Relaxed surfaces of Cs3CdTe3 (C2/m)

Miller indices refer to the conventional cell with roughly a = 14.0 Å, b = 5.0 Å, c = 18.1 Å, beta = 105.5°. A slab's termination, or an adsorbate's site, needn't be the most stable one. Unless it was free, the lattice is the bulk crystal's, which may come from another functional.

A (20-1) slab (4 Cd, 12 Cs and 12 Te atoms), relaxed in PBEsol:
28
Lattice="4.9786 0 0 2.4893 17.474 0 0 0 29.0249" pbc="T T F"
Cs 4.979 11.155 8.148
Cs 4.979 16.488 9.31
Te 2.489 8.527 9.482
Te 2.489 13.466 9.603
Cs 2.489 4.735 9.86
Te 4.979 1.689 10.103
Cd 4.979 7.957 10.949
Cd 2.489 11.067 10.937
Te 2.489 17.317 12.165
Te 4.979 10.519 12.379
Cs 4.979 14.298 12.404
Te 4.979 5.644 12.483
Cs 2.489 2.555 12.992
Cs 2.489 8.016 13.835
Cs 2.489 11.729 15.19
Cs 2.489 17.191 16.033
Te 4.979 14.102 16.542
Cs 4.979 5.447 16.621
Te 4.979 9.227 16.646
Te 2.489 2.429 16.86
Cd 2.489 8.679 18.088
Cd 4.979 11.788 18.076
Te 2.489 0.583 18.922
Cs 2.489 15.011 19.165
Te 2.489 6.28 19.422
Te 2.489 11.219 19.543
Cs 4.979 3.258 19.715
Cs 4.979 8.59 20.877

A (112) slab (6 Cd, 18 Cs and 18 Te atoms), relaxed in PBEsol:
42
Lattice="7.4108 0 0 1.4444 20.6072 0 0 0 28.047" pbc="T T F"
Cs 4.353 15.413 8.092
Te 8.098 14.082 8.291
Te 2.56 18.415 9.187
Cs 0.612 1.59 9.749
Te 6.004 4.834 9.729
Cs 6.438 19.522 9.986
Cd 1.84 12.349 10.073
Cd 1.27 16.15 10.133
Te 4.333 2.706 10.312
Cs 5.529 8.502 10.284
Cs 2.349 5.878 10.578
Te 1.84 9.758 10.763
Cs 6.058 12.838 11.329
Te 2.795 14.307 11.972
Te 6.611 16.516 12.156
Cs 3.196 17.972 12.781
Te 6.897 0.292 13.213
Cs 6.048 4.126 13.442
Te 4.091 7.365 13.782
Cd 8.107 14.689 13.909
Cs 3.356 1.458 13.97
Cs 3.104 11.156 14.077
Cd 7.209 18.533 14.138
Te 2.369 5.25 14.265
Cs 7.823 8.488 14.605
Te 6.974 12.322 14.834
Cs 4.708 15.249 15.266
Te 1.293 16.706 15.891
Te 5.11 18.915 16.075
Cs 1.847 20.384 16.718
Te 4.62 2.856 17.284
Cs 4.112 6.737 17.469
Te 2.127 9.908 17.735
Cs 0.931 4.112 17.763
Cd 6.635 17.071 17.914
Cd 4.62 0.265 17.974
Cs 1.467 13.7 18.061
Te 7.867 7.78 18.318
Cs 5.848 11.024 18.298
Te 5.345 14.806 18.86
Te 7.218 19.139 19.756
Cs 3.551 17.808 19.955

A (001) slab (2 Cd, 6 Cs and 6 Te atoms), relaxed in PBEsol with the first 5 atoms held:
14
Lattice="4.9786 0 0 -2.4893 6.9802 0 0 0 31.2925" pbc="T T F"
Te 2.489 6.475 13.768
Cd 2.489 0.87 14.477
Cs 0 3.619 14.697
Te 2.489 2.053 16.964
Cs 2.489 6.158 17.558
Cs 2.489 2.432 8.23
Te 2.489 6.816 8.793
Cs 0 5.245 11.041
Cd 0 1.012 11.275
Te 2.489 2.407 11.979
Cs 0 2.1 20.055
Te 0 6.057 20.495
Te 2.489 0.827 22.649
Cs 2.489 5.072 23.025

A (111) slab (6 Cd, 18 Cs and 18 Te atoms), relaxed in PBEsol:
42
Lattice="7.4108 0 0 3.1167 18.5114 0 0 0 29.5114" pbc="T T F"
Te 4.153 15.408 8.139
Cs 7.971 9.827 8.822
Cs 7.922 16.139 8.868
Cd 3.301 13.079 9.087
Cs 0.436 0.364 9.644
Te 4.334 10.631 9.874
Te 5.779 3.542 10.268
Te 4.185 1.278 10.421
Te 8.324 12.935 10.761
Cs 2.125 4.294 11.364
Cs 4.955 7.121 11.431
Cs 4.954 14.299 11.811
Cd 2.395 10.669 11.958
Te 8.653 8.134 12.158
Te 10.03 16.94 12.78
Cd 8.865 14.466 13.144
Cs 6.352 10.905 13.297
Cs 6.073 2.085 13.758
Cs 6.52 17.918 13.805
Te 2.862 12.204 14.385
Te 4.058 5.156 14.677
Te 2.402 2.947 14.835
Te 6.715 14.41 15.127
Cs 3.056 8.696 15.707
Cs 7.798 6.018 15.753
Cs 3.225 15.709 16.214
Cd 8.123 12.148 16.368
Te 6.957 9.674 16.731
Te 8.335 18.48 17.353
Cd 7.182 15.945 17.553
Cs 4.623 12.315 17.7
Cs 1.505 0.982 18.08
Cs 4.335 3.809 18.147
Te 8.664 13.679 18.75
Te 2.275 6.825 19.09
Te 8.092 4.561 19.243
Te 5.243 15.983 19.637
Cs 6.024 7.739 19.867
Cd 6.275 13.535 20.425
Cs 9.066 10.475 20.644
Cs 9.016 16.787 20.69
Te 5.424 11.206 21.373

A (11-1) slab (6 Cd, 18 Cs and 18 Te atoms), relaxed in PBEsol with the first 16 atoms held:
42
Lattice="7.4108 0 0 -0.9495 17.6249 0 0 0 30.3194" pbc="T T F"
Cs 2.33 6.176 12.812
Cs 0.787 9.862 12.886
Cs -0.627 15.191 13.289
Cs 6.513 3.104 13.798
Cd 4.773 9.405 14.25
Te 6.215 6.857 14.334
Te 3.091 15.465 14.682
Te 5.886 11.789 15.062
Te 2.969 3.456 15.257
Te 4.814 17.405 15.638
Te 2.641 8.388 15.985
Cd 4.083 5.84 16.07
Cs 2.343 12.141 16.522
Cs 2.072 0.055 17.031
Cs 0.658 5.383 17.433
Cs 6.525 9.069 17.508
Cs 3.811 7.33 8.325
Cs 1.023 15.764 8.884
Cs 0.476 3.769 9.23
Te 0.21 7.528 9.525
Te 4.936 16.436 9.835
Cd 6.603 10.068 9.926
Te 0.248 12.501 10.228
Te 4.45 4.357 10.467
Te 0.218 0.572 11.075
Te 4.257 9.213 11.415
Cd 5.697 6.633 11.465
Cs 4.096 12.964 11.581
Cs 3.86 0.85 12.306
Cs 4.996 14.395 18.014
Cs 4.759 2.281 18.738
Te 4.598 6.032 18.905
Cd 3.158 8.613 18.855
Te 1.227 14.673 19.244
Te 4.405 10.888 19.853
Te 1.196 2.744 20.091
Cd 2.252 5.177 20.393
Te 2.97 16.434 20.484
Te 1.235 7.717 20.794
Cs 0.968 11.476 21.089
Cs -0.528 17.106 21.435
Cs 5.044 7.915 21.994

A (113) slab (6 Cd, 18 Cs and 18 Te atoms), relaxed in PBEsol with the first 20 atoms held:
42
Lattice="7.4108 0 0 -0.2279 23.4654 0 0 0 27.3581" pbc="T T F"
Te 5.035 20.736 11.661
Te 6.836 1.791 11.884
Cs 0.399 10.122 11.928
Te 1.198 18.493 11.85
Cs 1.508 22.355 12.063
Te 2.368 6.908 12.225
Cs 3.292 3.158 12.506
Cd 5.494 23.148 13.262
Cd 6.476 19.233 13.721
Cs 1.496 15.758 14.477
Te 2.419 12.008 14.758
Cs 3.051 20.026 14.921
Te 3.59 0.423 15.133
Cs 4.388 8.794 15.055
Te 5.363 17.125 15.099
Te 6.936 21.645 15.322
Te 5.164 4.943 15.356
Cs 6.138 13.275 15.399
Cs 0.064 2.042 15.534
Te 0.696 10.06 15.697
Cs 2.788 18.849 7.809
Te 6.499 17.628 8.254
Te 1.118 21.987 8.445
Cs 5.134 23.303 8.932
Cd 7.14 19.985 9.708
Cd 0.207 16.261 10.336
Cs 3.645 12.589 11.114
Te 4.113 8.845 11.302
Te -0.029 13.83 11.468
Cs 4.485 17.012 11.515
Cs 6.185 5.684 11.676
Cs 1.367 6.313 15.852
Cd 4.459 2.659 16.67
Cd 4.863 22.37 17.271
Cs 7.132 19.05 17.985
Te 0.367 15.324 18.258
Cs 2.172 12.165 18.584
Te 3.581 20.283 18.551
Cs 4.079 16.466 18.7
Te 5.499 1.281 18.79
Cs 1.606 23.34 18.904
Te 6.067 13.314 19.108

A (11-1) slab (12 Cd, 36 Cs and 36 Te atoms), relaxed in PBEsol with the first 32 atoms held:
84
Lattice="14.8216 0 0 -0.9495 17.6249 0 0 0 30.3194" pbc="T T F"
Cs 2.33 6.176 12.812
Cs 9.741 6.176 12.812
Cs 0.787 9.862 12.886
Cs 8.198 9.862 12.886
Cs -0.627 15.191 13.289
Cs 6.783 15.191 13.289
Cs 6.513 3.104 13.798
Cs 13.923 3.104 13.798
Cd 4.773 9.405 14.25
Cd 12.184 9.405 14.25
Te 6.215 6.857 14.334
Te 13.625 6.857 14.334
Te 3.091 15.465 14.682
Te 10.502 15.465 14.682
Te 5.886 11.789 15.062
Te 13.297 11.789 15.062
Te 2.969 3.456 15.257
Te 10.38 3.456 15.257
Te 4.814 17.405 15.638
Te 12.225 17.405 15.638
Te 2.641 8.388 15.985
Te 10.052 8.388 15.985
Cd 4.083 5.84 16.07
Cd 11.493 5.84 16.07
Cs 2.343 12.141 16.522
Cs 9.753 12.141 16.522
Cs 2.072 0.055 17.031
Cs 9.483 0.055 17.031
Cs 0.658 5.383 17.433
Cs 8.068 5.383 17.433
Cs 6.525 9.069 17.508
Cs 13.936 9.069 17.508
Cs 3.829 7.186 8.322
Cs 9.997 9.897 8.29
Cs 1.038 15.726 8.882
Cs 8.509 15.79 8.944
Cs 0.237 3.722 9.095
Cs 8.125 3.836 9.264
Te 7.571 7.537 9.506
Te 0.341 7.444 9.641
Cd 14.081 9.949 9.896
Te 4.996 16.34 9.893
Te 12.367 16.36 9.881
Cd 6.435 10.021 9.969
Te 7.774 12.353 9.984
Te 0.191 12.444 10.131
Te 4.561 4.306 10.507
Te 11.836 4.206 10.624
Te 0.238 0.547 11.047
Te 7.642 0.567 11.063
Cd 13.05 6.565 11.324
Te 4.182 9.196 11.413
Te 11.696 9.166 11.41
Cd 5.701 6.613 11.493
Cs 4.103 12.941 11.592
Cs 11.586 12.921 11.714
Cs 3.873 0.85 12.279
Cs 11.286 0.831 12.326
Cs 4.98 14.415 17.993
Cs 12.393 14.395 18.04
Cs 4.68 2.324 18.605
Cs 12.163 2.304 18.728
Cd 10.565 8.632 18.826
Te 12.084 6.049 18.906
Te 4.57 6.079 18.909
Cd 3.216 8.68 18.996
Te 1.206 14.698 19.273
Te 8.624 14.678 19.256
Te 4.43 11.039 19.695
Te 11.705 10.94 19.812
Te 1.254 2.801 20.189
Te 8.492 2.892 20.335
Cd 9.831 5.224 20.35
Cd 2.185 5.296 20.424
Te 2.95 16.51 20.438
Te 10.321 16.53 20.426
Te 1.104 7.802 20.678
Te 8.695 7.708 20.814
Cs 8.141 11.409 21.055
Cs 1.207 11.523 21.224
Cs -0.543 17.144 21.438
Cs 6.808 17.08 21.376
Cs 6.269 5.348 22.029
Cs 12.437 8.059 21.997

A (31-2) slab (8 Cd, 24 Cs and 24 Te atoms), relaxed in PBEsol:
56
Lattice="10.2222 0 0 0.524 17.6426 0 0 0 28.1001" pbc="T T F"
Cs 6.33 3.08 7.884
Te 4.932 16.065 8.341
Te 2.968 3.875 8.352
Cs 9.211 9.396 8.534
Te 2.63 8.858 8.839
Cd 5.37 9.39 8.85
Cs 8.275 14.945 8.861
Te 6.573 6.889 8.988
Cs 10.325 5.748 9.281
Cs 3.124 12.667 9.34
Cs 1.651 0.609 9.469
Cd 3.854 6.18 9.473
Te 6.669 11.694 9.535
Te 5.698 0.101 10.121
Te 0.984 15.237 11.41
Cd 2.107 9.081 11.677
Te 10.012 3.257 11.904
Cs 3.534 2.721 11.991
Cs 4.934 14.718 12.008
Te 9.6 8.207 12.238
Cs 5.909 9.144 12.328
Te 3.24 6.483 12.375
Cs 7.019 5.34 12.601
Cs 9.488 11.963 12.652
Cs 8.162 0.065 12.912
Te 3.032 11.37 12.921
Cd 0.553 5.64 13.032
Te 2.238 17.019 13.126
Te 7.654 14.699 14.974
Cd 8.815 8.436 15.068
Te 6.336 2.706 15.179
Cs 1.206 14.011 15.188
Cs 10.102 2.113 15.448
Cs 2.349 8.736 15.499
Te 6.128 7.593 15.725
Cs 3.458 4.932 15.772
Te 9.989 5.869 15.862
Cs 5.834 11.355 16.109
Cs 4.958 17.001 16.092
Te 9.578 10.819 16.196
Cd 7.261 4.995 16.423
Te 8.908 16.482 16.691
Te 3.67 13.976 17.979
Te 2.699 2.382 18.565
Cd 5.514 7.896 18.627
Cs 7.716 13.467 18.631
Cs 6.244 1.409 18.76
Cs 9.265 8.328 18.82
Te 2.795 7.188 19.112
Cd 3.998 4.686 19.25
Cs 1.616 16.774 19.239
Te 6.737 5.218 19.261
Cs 0.157 4.68 19.566
Te 6.4 10.201 19.748
Te 4.96 15.654 19.759
Cs 3.038 10.996 20.216

A (31-1) slab (8 Cd, 24 Cs and 24 Te atoms), relaxed in PBEsol with the first 20 atoms held:
56
Lattice="10.2222 0 0 -3.1131 17.3737 0 0 0 29.8615" pbc="T T F"
Te 6.313 4.783 12.641
Te -0.344 7.982 12.752
Cs -0.128 4.196 13.052
Cs 3.425 7.06 13.156
Cd 7.12 7.285 13.46
Te 3.977 16.541 13.575
Cs -2.356 16.044 14.099
Cs 4.45 1.761 14.349
Te 8.339 1.264 14.873
Cd 5.196 10.52 14.988
Cs -1.331 10.745 15.292
Cs 2.221 13.609 15.396
Te 2.438 9.823 15.696
Te 6.003 13.022 15.807
Te 2.675 4.845 16.04
Te 6.241 8.043 16.152
Cs 6.457 4.258 16.451
Cs -0.213 7.122 16.555
Cd 3.483 7.347 16.859
Te 0.339 16.603 16.974
Cs 5.422 10.369 8.398
Cd 1.584 10.263 8.645
Cs -0.862 13.359 8.658
Te -1.137 9.628 8.809
Te 2.732 12.72 8.809
Cs 2.791 3.954 9.042
Te -0.631 4.688 9.265
Te 2.891 7.886 9.287
Cs 6.679 6.754 9.645
Cd 0.217 7.166 9.96
Te -2.268 16.545 10.141
Cs 8.364 1.615 10.928
Cs 1.319 15.712 10.997
Te 2.065 1.201 11.563
Cd -1.519 10.375 11.555
Cs 5.905 13.563 11.971
Cs 2.281 10.657 12.077
Te 5.967 9.757 12.266
Te -0.641 12.879 12.392
Cs 4.208 16.048 17.517
Cs 0.793 1.714 17.696
Te 4.711 1.317 18.304
Cd 1.53 10.574 18.493
Cs -1.505 13.609 18.562
Cs 5.177 11.099 18.81
Te 2.169 13.145 19.094
Te -1.131 9.86 19.195
Te 2.844 8.117 19.595
Te 9.151 5.067 19.671
Cs 2.565 4.278 19.838
Cd 0.127 7.5 19.941
Cs 6.493 7.471 19.986
Te 6.875 16.458 20.216
Cs 0.491 16.128 20.772
Cs 7.772 1.913 21.041
Te 1.004 1.208 21.488

A (11-2) slab (6 Cd, 18 Cs and 18 Te atoms), relaxed in PBEsol with the first 20 atoms held:
42
Lattice="7.4108 0 0 0.7228 18.9891 0 0 0 31.0878" pbc="T T F"
Te 6.313 5.429 12.48
Cd 0.707 11.445 12.95
Cs 5.416 1.699 13.372
Cs 2.717 17.29 13.426
Cd 7.427 7.544 13.848
Te 1.82 13.56 14.318
Te 5.985 10.036 14.386
Te 6.436 17.218 14.844
Cs 4.002 6.769 15.059
Cs 0.774 3.549 15.268
Cs 5.687 13.546 15.82
Cs 2.459 10.326 16.028
Te 0.748 18.866 16.244
Te 0.476 7.059 16.702
Te 4.641 3.535 16.769
Cd 6.445 9.551 17.24
Cs 1.045 15.396 17.716
Cs 4.467 18.794 17.661
Cd 5.755 5.65 18.137
Te 7.559 11.666 18.608
Te 1.466 7.016 8.41
Cs 7.287 3.459 9.33
Cs 5.208 7.848 9.509
Cd 1.22 9.106 10.049
Te 7.579 11.669 10.192
Te 0.901 18.978 10.618
Cs 2.533 5.378 11.523
Cs 7.461 15.328 11.459
Cs 4.068 11.893 11.585
Te 1.844 1.721 11.988
Te 2.278 8.901 12.66
Te 4.183 8.194 18.428
Te 4.618 15.374 19.1
Cs 2.394 5.202 19.503
Cs 6.411 1.767 19.629
Cs 3.929 11.717 19.565
Te 6.283 17.106 20.47
Te 6.293 5.426 20.896
Cd 5.242 7.989 21.039
Cs 1.253 9.246 21.579
Cs 6.585 13.635 21.758
Te 4.996 10.079 22.678

A (11-2) slab (10 Cd, 30 Cs and 30 Te atoms), relaxed in PBEsol with the first 20 atoms held:
70
Lattice="7.4108 0 0 0.7228 18.9891 0 0 0 39.6671" pbc="T T F"
Te 4.641 3.535 16.769
Cd 6.445 9.551 17.24
Cs 1.045 15.396 17.716
Cs 4.467 18.794 17.661
Cd 5.755 5.65 18.137
Te 7.559 11.666 18.608
Te 4.313 8.142 18.676
Te 4.764 15.324 19.134
Cs 2.33 4.875 19.349
Cs 6.513 1.655 19.558
Cs 4.015 11.652 20.11
Cs 0.787 8.431 20.318
Te 6.487 16.972 20.533
Te 6.215 5.165 20.991
Te 2.969 1.641 21.059
Cd 4.773 7.657 21.53
Cs 6.783 13.502 22.006
Cs 2.795 16.899 21.951
Cd 4.083 3.755 22.427
Te 5.886 9.771 22.898
Te 1.508 7.012 8.388
Cs 7.392 3.47 9.293
Cs 5.223 7.853 9.261
Cd 1.211 9.035 10.107
Te 7.5 11.57 10.201
Te 1.174 18.942 10.507
Cs 3.977 11.842 11.44
Cs 7.555 15.352 11.386
Cs 2.526 5.423 11.549
Te 1.938 1.759 11.982
Te 6.241 5.534 12.334
Te 2.262 8.898 12.731
Cd 0.612 11.388 12.975
Cs 5.606 1.57 13.124
Cs 2.767 17.4 13.605
Cd 7.315 7.647 13.754
Te 1.976 13.573 14.094
Te 5.902 10.082 14.429
Te 6.468 17.171 14.804
Cs 4.044 6.773 15.149
Cs 0.708 3.586 15.225
Cs 5.743 13.54 15.762
Cs 2.473 10.402 16.089
Te 8.107 18.869 16.246
Te 0.435 7.053 16.656
Te 2.681 6.253 23.011
Te 3.144 13.426 23.421
Cs 0.643 2.904 23.578
Cs 5.508 18.755 23.905
Cs 2.408 9.721 24.442
Cs 6.484 6.533 24.518
Te 4.783 15.124 24.863
Te 4.625 3.225 25.238
Te 1.864 18.723 25.573
Cd 3.213 5.659 25.914
Cs 1.072 14.895 26.062
Cs 4.921 11.736 26.543
Cd 2.505 1.919 26.692
Te 0.855 4.408 26.936
Te 4.287 7.772 27.333
Te 1.179 11.548 27.685
Cs 0.591 7.883 28.118
Cs 6.55 1.464 28.227
Cs 3.695 16.944 28.281
Te 2.665 13.353 29.16
Te 3.028 1.737 29.466
Cd 1.906 4.271 29.56
Cs 5.305 5.453 30.406
Cs 3.136 9.836 30.374
Te 1.608 6.294 31.279

A (51-2) slab (10 Cd, 30 Cs and 30 Te atoms), relaxed in PBEsol with the first 24 atoms held:
70
Lattice="14.2702 0 0 -3.0985 17.3763 0 0 0 28.9757" pbc="T T F"
Cs 10.33 3.921 12.258
Cs 2.085 13.272 13.059
Te 2.24 9.476 13.24
Cd 5.084 10.186 13.24
Cs 7.865 15.726 13.249
Cs -0.527 6.757 13.327
Te 2.41 4.486 13.419
Te 8.204 0.925 13.482
Te 5.662 12.646 14.333
Te -0.132 16.207 14.27
Cs 8.6 10.375 14.425
Cs 0.207 1.406 14.503
Cd 2.989 6.946 14.512
Te 5.833 7.656 14.512
Cs 5.988 3.86 14.693
Cs -2.257 13.211 15.493
Te 12.168 9.415 15.674
Cd 0.742 10.125 15.674
Cs 3.523 15.665 15.683
Cs 9.401 6.696 15.762
Te 3.862 0.863 15.917
Te 12.338 4.425 15.853
Te 9.796 16.146 16.704
Te 1.32 12.585 16.768
Te 10.343 9.483 8.132
Cs 7.833 6.674 8.235
Cs 10.584 13.176 8.171
Te 10.729 4.589 8.537
Cd -1.256 10.11 8.673
Cs -0.162 3.86 9.078
Te -0.189 12.554 9.21
Te 8.9 16.361 9.445
Cd 11.392 7.048 9.473
Te -0.083 7.72 9.545
Cs 2.585 10.268 9.475
Cs 9.152 1.403 9.646
Te 6.291 9.511 10.661
Cd 9.184 10.135 10.666
Cs 6.481 13.326 10.695
Cs 3.657 6.637 10.827
Te 6.682 4.53 11.034
Cs -2.118 15.431 11.095
Te 12.853 0.952 11.19
Te 9.894 12.573 11.828
Te 4.236 16.273 11.818
Cd 7.251 7.023 12.022
Cs 4.642 1.47 12.129
Te 10.035 7.731 12.072
Cs -1.452 10.361 12.159
Cs 10.157 1.274 16.911
Cs 4.284 10.474 16.902
Cs 1.517 3.863 17.004
Cd 12.97 6.902 17.004
Te 1.593 7.629 17.028
Cs 7.683 13.107 17.732
Cs -0.874 15.557 18.057
Cs 5.187 6.903 18.25
Te 7.892 9.329 18.237
Te 13.823 0.816 18.317
Cd 10.659 10.036 18.276
Te 7.874 4.53 18.505
Te 5.457 15.899 18.979
Cd 8.998 6.936 19.148
Te 11.153 12.592 19.088
Cs 6.218 1.346 19.349
Cs -0.12 10.468 19.428
Te 11.701 7.557 19.51
Cs 11.413 3.728 19.559
Cs 9.115 15.611 20.419
Te 9.44 0.578 20.609
